Relaxed crystal structures

TbPS4 (I41/acd), relaxed in HSE06:
{"group": "I4_1/acd", "origin": 2, "cell": {"a": 10.78, "c": 19.091}, "sites": [["Tb", "8a", 0, 0.25, 0.375], ["Tb", "8b", 0, 0.25, 0.125], ["P", "16e", 0.0376, 0, 0.25], ["S", "32g", 0.065, 0.0035, 0.8391], ["S", "32g", 0.0885, 0.1146, 0.0027]]}

Ba2P2S6 (P21/c), relaxed in HSE06:
{"group": "P2_1/c", "cell": {"a": 6.803, "b": 7.885, "c": 11.931, "beta": 123.39}, "sites": [["Ba", "4e", 0.2028, 0.1026, 0.246], ["P", "4e", 0.1147, 0.6072, 0.0623], ["S", "4e", 0.1118, 0.2122, 0.9538], ["S", "4e", 0.2835, 0.6867, 0.9758], ["S", "4e", 0.3227, 0.5163, 0.2504]]}

HfP2S6 (Fdd2), relaxed in HSE06:
{"group": "Fdd2", "cell": {"a": 8.239, "b": 11.5, "c": 21.766}, "sites": [["Hf", "8a", 0, 0, 0], ["P", "16b", 0.1058, 0.0612, 0.1632], ["S", "16b", 0.0076, 0.2203, 0.9839], ["S", "16b", 0.0182, 0.2246, 0.1728], ["S", "16b", 0.0334, 0.2742, 0.3321]]}
